Relaxed crystal structures

Ta2BeC (P63/mmc), relaxed in r2SCAN:
{"group": "P6_3/mmc", "cell": {"a": 3.102, "c": 12.52}, "sites": [["Ta", "4f", "1/3", "2/3", 0.0988], ["Be", "2d", "1/3", "2/3", 0.75], ["C", "2a", 0, 0, 0]]}

Hf4TaBC4 (I4/m), relaxed in r2SCAN:
{"group": "I4/m", "cell": {"a": 7.319, "c": 4.625}, "sites": [["Hf", "8h", 0.1959, 0.3978, 0], ["Ta", "2a", 0, 0, 0], ["B", "2b", 0, 0, 0.5], ["C", "8h", 0.0977, 0.7039, 0]]}

Zr2TaBC2 (Cmcm), relaxed in r2SCAN:
{"group": "Cmcm", "cell": {"a": 3.33, "b": 27.585, "c": 3.28}, "sites": [["Ta", "4c", 0, 0.0448, 0.25], ["Zr", "4c", 0, 0.208, 0.25], ["Zr", "4c", 0, 0.3758, 0.25], ["B", "4c", 0, 0.4773, 0.25], ["C", "4c", 0, 0.1213, 0.25], ["C", "4c", 0, 0.2933, 0.25]]}

Zr2TaBC2 (C2/m), relaxed in r2SCAN:
{"group": "C2/m", "cell": {"a": 27.561, "b": 3.323, "c": 3.293, "beta": 90.61}, "sites": [["Ta", "4i", 0.0445, 0, 0.229], ["Zr", "4i", 0.2079, 0, 0.2464], ["Zr", "4i", 0.3759, 0, 0.2608], ["B", "4i", 0.4769, 0, 0.2836], ["C", "4i", 0.1212, 0, 0.2379], ["C", "4i", 0.2933, 0, 0.2537]]}

Hf7ZrC8 (Fm-3m), relaxed in r2SCAN:
{"group": "Fm-3m", "cell": {"a": 9.299}, "sites": [["Zr", "4a", 0, 0, 0], ["Hf", "4b", 0.5, 0.5, 0.5], ["Hf", "24d", 0, 0.25, 0.25], ["C", "24e", 0.2512, 0, 0], ["C", "8c", 0.25, 0.25, 0.25]]}
